Relaxed structures: P4mm BaTiO3(110) on I-42d CuGaSe2(101)

3 cells of BaTiO3(110) on 2 of CuGaSe2(101), with [1-10] along [010]; the film is strained by +2.2% and −0.5% in the plane and +0.1% along its normal. The learned potential PET-MAD placed the film on the substrate, for up to three pairs of terminations. DFT then relaxed up to 6 Å on each side of the interface, with the rest of the substrate held and the rest of the film rigid, and the same atoms of each slab alone.

The interface (21 Ba, 20 Cu, 20 Ga, 63 O, 40 Se and 21 Ti atoms), relaxed in r2SCAN+rVV10:
185
Lattice="5.5943 0 0 0 12.3769 0 0 0 57.6" pbc="T T F"
Se 4.212 5.305 6.587
Se 1.415 11.493 6.587
Se 1.314 2.914 7.598
Se 4.111 9.103 7.598
Ga 2.404 0.838 7.775
Ga 5.201 7.027 7.775
Ga 2.785 4.657 8.371
Ga 5.582 10.845 8.371
Se 4.281 0.423 9.151
Se 1.484 6.612 9.151
Cu 0.112 2.336 9.591
Cu 2.91 8.524 9.591
Se 4.198 4.105 10.288
Se 1.401 10.294 10.288
Cu 5.562 5.978 10.904
Cu 2.765 12.167 10.904
Se 1.393 1.666 11.522
Se 4.191 7.855 11.522
Ga 2.797 3.527 12.163
Ga 0 9.715 12.163
Se 1.377 5.39 12.787
Se 4.174 11.579 12.787
Ga 0 1.065 13.411
Ga 2.797 7.253 13.411
Se 4.196 2.938 14.054
Se 1.399 9.126 14.054
Cu 0 4.791 14.658
Cu 2.797 10.98 14.658
Se 1.42 0.466 15.282
Se 4.217 6.654 15.282
Cu 2.797 2.329 15.906
Cu 0 8.518 15.906
Se 1.399 4.183 16.51
Se 4.196 10.371 16.51
Ga 2.797 6.055 17.154
Ga 0 12.244 17.154
Se 4.174 1.73 17.777
Se 1.377 7.919 17.777
Ga 0 3.593 18.401
Ga 2.797 9.782 18.401
Se 4.196 5.466 19.044
Se 1.399 11.655 19.044
Cu 2.797 1.131 19.649
Cu 0 7.32 19.649
Se 1.42 2.994 20.272
Se 4.217 9.183 20.272
Cu 2.797 4.858 20.896
Cu 0 11.046 20.896
Se 4.196 0.523 21.501
Se 1.399 6.711 21.501
Ga 0 2.396 22.144
Ga 2.797 8.584 22.144
Se 4.174 4.259 22.767
Se 1.377 10.447 22.767
Ga 0 6.122 23.391
Ga 2.797 12.31 23.391
Se 1.399 1.806 24.034
Se 4.196 7.995 24.034
Cu 2.797 3.66 24.639
Cu 0 9.848 24.639
Se 1.42 5.523 25.263
Se 4.217 11.711 25.263
Cu 5.56 1.21 25.865
Cu 2.802 7.373 25.887
Se 4.196 3.075 26.474
Se 1.433 9.246 26.465
Ga 0.023 4.902 27.155
Ga 2.824 11.113 27.15
Se 1.365 0.59 27.712
Se 4.242 6.822 27.717
Ga 2.848 2.391 28.372
Ga 0.021 8.75 28.36
Se 4.287 10.644 29.008
Se 1.449 4.347 29.086
Cu 2.51 6.514 29.224
Cu 0.672 0.521 29.913
Cu 3.206 8.879 30.074
Se 4.155 1.652 30.166
Cu 5.218 3.796 30.426
Se 1.086 8.031 30.374
O 1.165 0.485 31.735
O 4.206 4.672 31.797
O 4.035 8.757 31.859
Ba 2.67 10.949 32.701
Ba 2.716 2.669 32.835
Ba 2.731 6.761 32.878
O 5.49 10.755 33.045
Ti 0.044 0.724 33.126
O 5.546 2.58 33.113
Ti 5.321 8.923 33.069
Ti 5.358 4.82 33.178
O 5.579 6.65 33.156
O 3.97 0.518 34.199
O 1.465 4.615 34.293
O 1.475 8.81 34.267
O 1.254 0.537 34.478
O 4.167 4.671 34.531
O 4.205 8.766 34.536
Ti 2.635 8.986 35.736
Ti 2.709 0.687 35.789
O 2.741 2.505 35.774
Ba 5.519 2.682 35.835
Ti 2.635 4.835 35.794
O 2.696 6.648 35.779
Ba 5.499 6.839 35.846
O 2.722 10.814 35.763
Ba 5.489 10.921 35.79
O 1.336 8.803 37.143
O 1.365 0.541 37.199
O 4.162 0.544 37.159
O 1.323 4.644 37.163
O 4.124 4.668 37.241
O 4.134 8.8 37.249
Ti 5.435 0.701 38.596
O 5.551 2.535 38.603
Ba 2.699 2.689 38.599
Ti 5.435 4.827 38.596
O 5.551 6.661 38.603
Ba 2.699 6.815 38.599
Ti 5.435 8.952 38.596
O 5.551 10.786 38.603
Ba 2.699 10.941 38.599
O 1.37 0.54 40.027
O 4.166 0.539 39.999
O 1.37 4.665 40.027
O 4.166 4.665 39.999
O 1.37 8.791 40.027
O 4.166 8.79 39.999
Ti 2.638 0.701 41.412
O 2.753 2.535 41.419
Ba 5.496 2.689 41.414
Ti 2.638 4.827 41.412
O 2.753 6.661 41.419
Ba 5.496 6.815 41.414
Ti 2.638 8.952 41.412
O 2.753 10.786 41.419
Ba 5.496 10.941 41.414
O 1.369 0.539 42.815
O 4.167 0.54 42.843
O 1.369 4.665 42.815
O 4.167 4.665 42.843
O 1.369 8.79 42.815
O 4.167 8.791 42.843
Ti 5.435 0.701 44.228
O 5.551 2.535 44.235
Ba 2.699 2.689 44.23
Ti 5.435 4.827 44.228
O 5.551 6.661 44.235
Ba 2.699 6.815 44.23
Ti 5.435 8.952 44.228
O 5.551 10.786 44.235
Ba 2.699 10.941 44.23
O 4.166 0.539 45.631
O 4.166 4.665 45.631
O 4.166 8.79 45.631
O 1.37 0.54 45.658
O 1.37 4.665 45.658
O 1.37 8.791 45.658
Ba 5.521 2.69 47.011
Ba 5.521 6.816 47.011
Ba 5.521 10.942 47.011
Ti 2.642 0.706 47.069
O 2.735 2.535 47.069
Ti 2.642 4.832 47.069
O 2.735 6.66 47.069
Ti 2.642 8.958 47.069
O 2.735 10.786 47.069
O 4.218 0.552 48.329
O 4.218 4.678 48.329
O 4.218 8.803 48.329
O 1.502 0.515 48.559
O 1.502 4.64 48.559
O 1.502 8.766 48.559
Ti 5.342 0.678 49.738
Ti 5.342 4.804 49.738
Ti 5.342 8.929 49.738
O 0.057 2.549 49.811
O 0.057 6.675 49.811
O 0.057 10.801 49.811
Ba 2.773 2.672 50.018
Ba 2.773 6.798 50.018
Ba 2.773 10.923 50.018
O 4.154 0.541 51.01
O 4.154 4.666 51.01
O 4.154 8.792 51.01

The strained slab of P4mm BaTiO3(110) alone (21 Ba, 63 O and 21 Ti atoms), relaxed in r2SCAN+rVV10:
105
Lattice="5.5943 0 0 0 12.3769 0 0 0 33.6" pbc="T T F"
O 1.303 0.538 7.219
O 4.071 4.661 7.235
O 4.064 8.791 7.222
Ba 2.733 2.643 8.226
Ba 2.72 6.782 8.202
Ba 2.675 10.923 8.222
O 5.508 2.576 8.435
O 0.016 6.658 8.41
O 5.492 10.801 8.436
Ti 0.115 0.683 8.489
Ti 5.292 4.781 8.478
Ti 5.268 8.926 8.476
O 3.939 0.52 9.606
O 1.487 4.603 9.641
O 1.46 8.806 9.631
O 1.227 0.556 9.916
O 4.202 4.706 9.921
O 4.175 8.763 9.91
O 2.745 2.526 11.149
Ti 2.622 4.836 11.142
O 2.683 6.663 11.136
Ti 2.606 8.96 11.138
O 2.704 10.789 11.139
Ti 2.724 0.706 11.171
Ba 5.52 2.69 11.2
Ba 5.488 6.809 11.197
Ba 5.477 10.932 11.193
O 4.149 0.541 12.54
O 1.321 4.653 12.522
O 1.315 8.792 12.52
O 1.358 0.542 12.596
O 4.122 4.673 12.62
O 4.12 8.795 12.619
Ti 5.428 0.7 13.975
O 5.543 2.534 13.982
Ba 2.691 2.688 13.977
Ti 5.428 4.826 13.975
O 5.543 6.66 13.982
Ba 2.691 6.814 13.977
Ti 5.428 8.951 13.975
O 5.543 10.785 13.982
Ba 2.691 10.94 13.977
O 1.362 0.539 15.405
O 4.159 0.538 15.378
O 1.362 4.665 15.405
O 4.159 4.664 15.378
O 1.362 8.79 15.405
O 4.159 8.79 15.378
Ti 2.631 0.7 16.79
O 2.746 2.534 16.797
Ba 5.488 2.688 16.793
Ti 2.631 4.826 16.79
O 2.746 6.66 16.797
Ba 5.488 6.814 16.793
Ti 2.631 8.951 16.79
O 2.746 10.785 16.797
Ba 5.488 10.94 16.793
O 1.361 0.538 18.194
O 4.159 0.539 18.221
O 1.361 4.664 18.194
O 4.159 4.665 18.221
O 1.361 8.79 18.194
O 4.159 8.79 18.221
Ti 5.428 0.7 19.606
O 5.543 2.534 19.613
Ba 2.691 2.688 19.608
Ti 5.428 4.826 19.606
O 5.543 6.66 19.613
Ba 2.691 6.814 19.608
Ti 5.428 8.951 19.606
O 5.543 10.785 19.613
Ba 2.691 10.94 19.608
O 1.362 0.539 21.037
O 4.159 0.538 21.009
O 1.362 4.665 21.037
O 4.159 4.664 21.009
O 1.362 8.79 21.037
O 4.159 8.79 21.009
Ti 2.635 0.705 22.447
O 2.727 2.534 22.447
Ba 5.514 2.689 22.39
Ti 2.635 4.831 22.447
O 2.727 6.66 22.447
Ba 5.514 6.815 22.39
Ti 2.635 8.957 22.447
O 2.727 10.785 22.447
Ba 5.514 10.941 22.39
O 4.21 0.551 23.707
O 4.21 4.677 23.707
O 4.21 8.803 23.707
O 1.494 0.514 23.937
O 1.494 4.639 23.937
O 1.494 8.765 23.937
Ti 5.335 0.677 25.116
Ti 5.335 4.803 25.116
Ti 5.335 8.928 25.116
O 0.049 2.549 25.189
O 0.049 6.674 25.189
O 0.049 10.8 25.189
Ba 2.766 2.671 25.396
Ba 2.766 6.797 25.396
Ba 2.766 10.922 25.396
O 4.147 0.54 26.388
O 4.147 4.665 26.388
O 4.147 8.791 26.388

The interface (21 Ba, 20 Cu, 20 Ga, 63 O, 40 Se and 21 Ti atoms), relaxed in r2SCAN+rVV10:
185
Lattice="5.5943 0 0 0 12.3769 0 0 0 57.6" pbc="T T F"
Se 3.815 1.667 6.533
Se 1.018 7.855 6.533
Cu 5.514 0.382 7.224
Cu 2.717 6.571 7.224
Cu 5.272 2.949 7.819
Cu 2.475 9.137 7.819
Se 4.3 5.226 8.116
Se 1.503 11.415 8.116
Ga 2.882 1.01 8.625
Ga 0.085 7.199 8.625
Se 1.42 2.841 9.37
Se 4.217 9.029 9.37
Ga 2.802 4.752 9.966
Ga 0.004 10.941 9.966
Se 4.192 0.419 10.605
Se 1.395 6.607 10.605
Cu 5.589 2.265 11.208
Cu 2.792 8.454 11.208
Se 4.217 4.126 11.832
Se 1.42 10.314 11.832
Cu 0 5.989 12.456
Cu 2.797 12.177 12.456
Se 1.399 1.654 13.06
Se 4.196 7.842 13.06
Ga 2.797 3.527 13.703
Ga 0 9.715 13.703
Se 1.377 5.39 14.327
Se 4.174 11.579 14.327
Ga 0 1.065 14.951
Ga 2.797 7.253 14.951
Se 4.196 2.938 15.594
Se 1.399 9.126 15.594
Cu 0 4.791 16.198
Cu 2.797 10.98 16.198
Se 1.42 0.466 16.822
Se 4.217 6.654 16.822
Cu 2.797 2.329 17.446
Cu 0 8.518 17.446
Se 1.399 4.183 18.05
Se 4.196 10.371 18.05
Ga 2.797 6.055 18.694
Ga 0 12.244 18.694
Se 4.174 1.73 19.317
Se 1.377 7.919 19.317
Ga 0 3.593 19.941
Ga 2.797 9.782 19.941
Se 4.196 5.466 20.584
Se 1.399 11.655 20.584
Cu 2.797 1.131 21.189
Cu 0 7.32 21.189
Se 1.42 2.994 21.812
Se 4.217 9.183 21.812
Cu 2.797 4.858 22.436
Cu 0 11.046 22.436
Se 4.196 0.523 23.041
Se 1.399 6.711 23.041
Ga 0 2.396 23.684
Ga 2.797 8.584 23.684
Se 4.174 4.259 24.308
Se 1.377 10.447 24.308
Ga 0 6.122 24.931
Ga 2.797 12.31 24.931
Se 1.394 1.792 25.585
Se 4.186 7.972 25.578
Cu 2.756 3.681 26.183
Cu 5.573 9.835 26.168
Se 1.371 5.525 26.849
Se 4.234 11.734 26.759
Cu 0.129 1.106 27.535
Cu 2.887 7.311 27.491
Se 4.28 3.015 27.917
Se 1.445 9.168 27.935
Ga 2.826 11.031 28.592
Ga 5.45 5.006 28.72
Ga 2.44 2.543 29.275
Se 1.364 0.468 29.491
Se 4.151 6.83 29.465
Ga 0.106 8.661 29.876
Se 4.364 10.547 30.274
Se 1.387 4.323 30.423
O 0.924 8.566 31.55
O 4.035 4.391 31.924
O 3.905 0.44 31.995
Ba 2.679 6.446 32.747
Ba 2.545 10.626 32.886
Ba 2.613 2.363 32.977
Ti 5.276 4.27 33.116
O 5.447 6.566 33.092
O 5.472 10.81 33.133
Ti 5.181 0.275 33.162
O 5.533 2.405 33.167
Ti 5.55 8.397 33.172
O 3.953 8.623 34.177
O 1.445 4.545 34.331
O 1.408 0.342 34.39
O 1.239 8.573 34.43
O 4.177 4.425 34.591
O 4.126 0.363 34.653
Ti 2.563 0.157 35.827
O 2.641 2.489 35.841
Ti 2.596 4.308 35.809
O 2.715 6.641 35.799
Ba 5.429 10.6 35.834
O 2.659 10.676 35.818
Ba 5.444 2.322 35.902
Ba 5.477 6.407 35.856
Ti 2.651 8.443 35.859
O 1.276 0.328 37.228
O 1.285 4.502 37.205
O 1.32 8.576 37.207
O 4.117 8.585 37.193
O 4.072 0.328 37.318
O 4.085 4.481 37.3
Ti 5.384 0.18 38.649
Ti 5.384 4.306 38.649
Ti 5.384 8.432 38.649
Ba 2.647 2.318 38.651
O 5.499 2.472 38.656
Ba 2.647 6.444 38.651
O 5.499 6.598 38.656
Ba 2.647 10.569 38.651
O 5.499 10.723 38.656
O 1.318 0.342 40.08
O 4.114 0.342 40.052
O 1.318 4.467 40.08
O 4.114 4.468 40.052
O 1.318 8.593 40.08
O 4.114 8.594 40.052
Ti 2.587 0.18 41.465
Ba 5.444 2.318 41.467
O 2.702 2.472 41.472
Ti 2.587 4.306 41.465
Ba 5.444 6.444 41.467
O 2.702 6.598 41.472
Ti 2.587 8.432 41.465
Ba 5.444 10.569 41.467
O 2.702 10.723 41.472
O 1.317 0.342 42.868
O 4.115 0.342 42.896
O 1.317 4.468 42.868
O 4.115 4.467 42.896
O 1.317 8.594 42.868
O 4.115 8.593 42.896
Ti 5.384 0.18 44.281
Ba 2.647 2.318 44.283
O 5.499 2.472 44.288
Ti 5.384 4.306 44.281
Ba 2.647 6.444 44.283
O 5.499 6.598 44.288
Ti 5.384 8.432 44.281
Ba 2.647 10.569 44.283
O 5.499 10.723 44.288
O 1.318 0.342 45.711
O 4.114 0.342 45.684
O 1.318 4.467 45.711
O 4.114 4.468 45.684
O 1.318 8.593 45.711
O 4.114 8.594 45.684
Ti 2.59 0.175 47.122
Ba 5.469 2.317 47.064
O 2.683 2.472 47.122
Ti 2.59 4.301 47.122
Ba 5.469 6.442 47.064
O 2.683 6.598 47.122
Ti 2.59 8.427 47.122
Ba 5.469 10.568 47.064
O 2.683 10.724 47.122
O 4.166 0.329 48.382
O 4.166 4.455 48.382
O 4.166 8.581 48.382
O 1.45 0.367 48.612
O 1.45 4.492 48.612
O 1.45 8.618 48.612
Ti 5.29 0.204 49.791
Ti 5.29 4.329 49.791
Ti 5.29 8.455 49.791
O 0.005 2.458 49.864
O 0.005 6.583 49.864
O 0.005 10.709 49.864
Ba 2.721 2.335 50.071
Ba 2.721 6.461 50.071
Ba 2.721 10.586 50.071
O 4.102 0.341 51.063
O 4.102 4.466 51.063
O 4.102 8.592 51.063
